Relaxed point defects in SnS2 (Fd-3m)

Each is one defect in a periodic cell, named by the atoms that it adds and removes. Nearby atoms may have rearranged, and its site needn't be the most stable one. Unless it was free, the lattice is the bulk crystal's, which may come from another functional.

Co in place of one Sn atom (CoS32Sn15, charge +3), loosely relaxed in HSE06:
48
Lattice="0 10.4399 0 -10.4399 0 0 0 0 10.4399" pbc="T T T"
S -8.104 0 0.03
S -0.513 2.23 0.027
Sn -5.215 5.176 0.003
S -5.074 7.77 0.009
S -2.611 5.095 0.07
S -1.809 0.771 0.622
S -0.626 0.079 2.125
S -8.054 2.45 2.458
S -2.635 7.807 2.507
Sn -7.567 10.37 2.509
S -5.204 5.254 2.563
Sn -5.202 7.797 2.573
S -7.791 7.871 2.601
S -5.129 10.41 2.569
Sn -0.127 2.713 2.697
S -2.683 2.754 2.727
S -0.062 5.204 2.654
Sn -2.64 5.276 2.697
S -2.615 0.08 5.083
S -5.245 7.886 5.127
S -7.791 10.402 5.051
S -0.07 2.638 5.189
Sn -7.813 7.817 5.213
Sn -5.215 10.437 5.185
S -5.193 2.558 5.258
Sn -2.64 2.698 5.257
S -2.553 5.249 5.25
Sn -10.421 5.255 5.267
S -7.867 5.25 5.261
S -10.372 7.821 5.279
Sn -2.524 10.406 7.513
S -2.627 2.515 7.791
Sn -5.196 2.567 7.801
Sn -7.819 5.203 7.831
S -10.378 5.281 7.829
S -7.812 7.782 7.782
S -5.067 10.439 7.768
S -7.79 2.584 7.894
S -5.243 5.123 7.896
Sn -10.364 7.855 7.851
S -2.56 7.899 7.895
S -0.071 10.413 8.1
Sn -7.563 2.483 10.386
S -5.123 2.558 10.406
S -7.794 5.029 10.412
Sn -2.535 7.519 10.397
S -0.087 8.141 10.399
Co -10.374 10.405 10.367

Co in place of one Sn atom (CoS32Sn15, charge +2, atomic moments summing to 1.1 μB), loosely relaxed in HSE06:
48
Lattice="0 10.4399 0 -10.4399 0 0 0 0 10.4399" pbc="T T T"
S -8.103 0.019 0.098
S -2.617 5.257 0.06
S -5.05 7.844 0.086
Sn -2.476 7.767 0.133
S -2.048 0.096 0.631
S -0.654 10.345 2.042
Sn -0.141 2.664 2.472
S -8.025 2.449 2.565
S -2.681 2.688 2.628
S -5.213 5.248 2.563
Sn -2.642 5.219 2.644
S -0.057 5.177 2.608
Sn -5.194 7.783 2.618
S -7.799 7.92 2.642
Sn -7.544 10.424 2.574
S -5.109 10.41 2.62
S -2.619 7.743 2.671
S -2.618 0.049 5.098
S -0.091 2.595 5.051
S -7.787 10.408 5.109
Sn -5.22 0.001 5.223
Sn -2.618 2.662 5.202
Sn -10.422 5.205 5.202
S -2.553 5.191 5.215
S -7.867 5.265 5.234
Sn -7.838 7.829 5.222
S -5.261 7.886 5.166
S -5.161 2.555 5.26
S -10.395 7.807 5.277
Sn -2.567 0.007 7.537
S -5.097 0.015 7.788
S -2.63 2.513 7.791
S -7.771 2.637 7.841
Sn -5.216 2.607 7.844
Sn -7.812 5.218 7.815
S -10.389 5.256 7.776
Sn -10.4 7.82 7.839
S -7.835 7.799 7.767
S -5.231 5.177 7.872
S -2.573 7.978 8.022
S -0.099 10.414 8.093
Co -10.346 10.435 10.345
S -10.379 2.346 10.38
Sn -7.841 2.608 10.397
S -5.281 2.629 10.407
S -7.786 5.171 10.391
Sn -5.21 5.229 10.428
S -10.385 8.079 10.374

Co in place of one Sn atom (CoS32Sn15, charge +1), relaxed in HSE06:
48
Lattice="0 10.4399 0 -10.4399 0 0 0 0 10.4399" pbc="T T T"
S -8.088 10.43 0.05
S -2.623 5.281 0.07
S -5.045 7.843 0.096
Sn -2.451 7.816 0.158
S -2.062 0.057 0.619
S -0.641 10.383 2.059
Sn -0.169 2.621 2.45
Sn -7.554 10.407 2.494
S -8.036 2.434 2.557
S -2.717 2.702 2.632
S -5.218 5.249 2.568
Sn -2.642 5.218 2.649
S -0.063 5.157 2.613
Sn -5.192 7.781 2.624
S -7.788 7.892 2.633
S -5.114 10.4 2.621
S -2.625 7.731 2.705
S -0.098 2.591 5.048
S -2.622 0.058 5.107
S -7.791 10.405 5.068
Sn -5.223 0.001 5.223
Sn -2.623 2.666 5.197
Sn -10.429 5.197 5.203
S -2.561 5.193 5.226
S -7.87 5.268 5.235
Sn -7.84 7.836 5.212
S -5.261 7.885 5.174
S -5.169 2.557 5.266
S -10.393 7.797 5.287
Sn -2.491 0.022 7.549
S -5.06 0.027 7.789
S -2.626 2.54 7.781
S -7.766 2.634 7.829
Sn -5.212 2.604 7.85
Sn -7.81 5.215 7.817
S -10.378 5.276 7.776
S -7.821 7.795 7.76
S -5.229 5.176 7.874
Sn -10.392 7.865 7.872
S -2.564 7.992 8.03
S -0.05 0 8.085
S -10.403 2.325 10.385
Sn -7.881 2.561 10.391
S -5.296 2.632 10.406
S -7.787 5.149 10.383
Sn -5.211 5.231 10.432
S -10.385 8.106 10.393
Co -10.375 10.436 10.373

Co in place of one Sn atom (CoS32Sn15, atomic moments summing to 1.2 μB), relaxed in HSE06:
48
Lattice="0 10.4399 0 -10.4399 0 0 0 0 10.4399" pbc="T T T"
S -8.085 0.003 0.007
S -10.43 2.352 0.009
S -2.629 5.291 0.046
S -5.149 7.803 0.046
Sn -2.565 7.872 0.036
S -10.429 0.008 2.349
S -7.899 2.527 2.522
Sn -0.034 2.565 2.566
Sn -2.607 5.219 2.606
S -0.045 5.15 2.634
S -5.178 5.255 2.559
Sn -5.214 7.827 2.605
S -2.646 7.788 2.593
Sn -7.87 10.395 2.569
S -5.287 10.39 2.631
S -2.597 2.65 2.653
S -7.782 7.832 2.653
S -0.051 2.636 5.149
Sn -5.217 0.001 5.216
Sn -2.61 2.61 5.217
Sn -10.437 5.22 5.216
S -2.561 5.177 5.177
Sn -7.824 7.827 5.216
S -5.255 7.878 5.177
S -7.801 10.385 5.152
S -2.633 0.051 5.28
S -5.177 2.564 5.251
S -7.874 5.258 5.253
S -10.383 7.804 5.278
S -5.147 0.047 7.798
S -7.784 2.649 7.838
Sn -5.215 2.61 7.822
S -2.647 2.6 7.78
Sn -7.824 5.217 7.824
S -10.387 5.29 7.801
S -7.829 7.786 7.778
Sn -2.561 0.037 7.863
S -5.252 5.181 7.872
Sn -10.393 7.873 7.86
S -2.524 7.902 7.91
S -0.004 10.432 8.08
Co -10.436 0 10.434
Sn -7.87 2.567 10.395
S -5.287 2.633 10.382
S -7.8 5.151 10.384
Sn -5.216 5.22 10.436
S -0.001 8.088 10.422
S -2.349 10.433 10.42

Co in place of one Sn atom (CoS32Sn15, charge -1), relaxed in HSE06:
48
Lattice="0 10.4399 0 -10.4399 0 0 0 0 10.4399" pbc="T T T"
S -10.437 2.329 0.003
S -2.634 5.301 0.049
S -5.133 7.801 0.049
Sn -2.529 7.905 0.031
S -8.104 10.437 0.003
S -10.429 0.003 2.328
S -7.896 2.539 2.529
Sn -0.033 2.535 2.536
Sn -7.898 10.401 2.536
S -0.046 5.141 2.634
Sn -2.603 5.22 2.605
S -5.177 5.256 2.561
Sn -5.216 7.83 2.604
S -2.65 7.786 2.602
S -5.291 10.387 2.634
S -2.612 2.654 2.656
S -7.782 7.822 2.656
S -0.053 2.637 5.139
S -7.798 10.382 5.14
Sn -2.605 2.609 5.214
Sn -10.437 5.218 5.214
S -2.564 5.177 5.179
Sn -7.825 7.83 5.213
S -5.257 7.872 5.179
Sn -5.217 10.438 5.213
S -2.635 0.056 5.293
S -5.174 2.565 5.253
S -7.87 5.261 5.254
S -10.378 7.8 5.292
S -5.138 0.051 7.793
Sn -5.217 2.608 7.828
S -2.65 2.612 7.771
S -7.782 2.65 7.827
Sn -7.827 5.216 7.829
S -10.384 5.297 7.794
S -7.821 7.783 7.771
Sn -2.531 0.033 7.896
S -5.253 5.181 7.868
Sn -10.4 7.904 7.896
S -2.537 7.897 7.901
S -10.439 10.436 8.101
Sn -7.902 2.532 10.398
S -5.3 2.638 10.384
S -7.797 5.135 10.384
Sn -5.216 5.219 10.435
S -10.435 8.108 10.428
Co -10.435 10.438 10.434
S -2.326 10.439 10.428
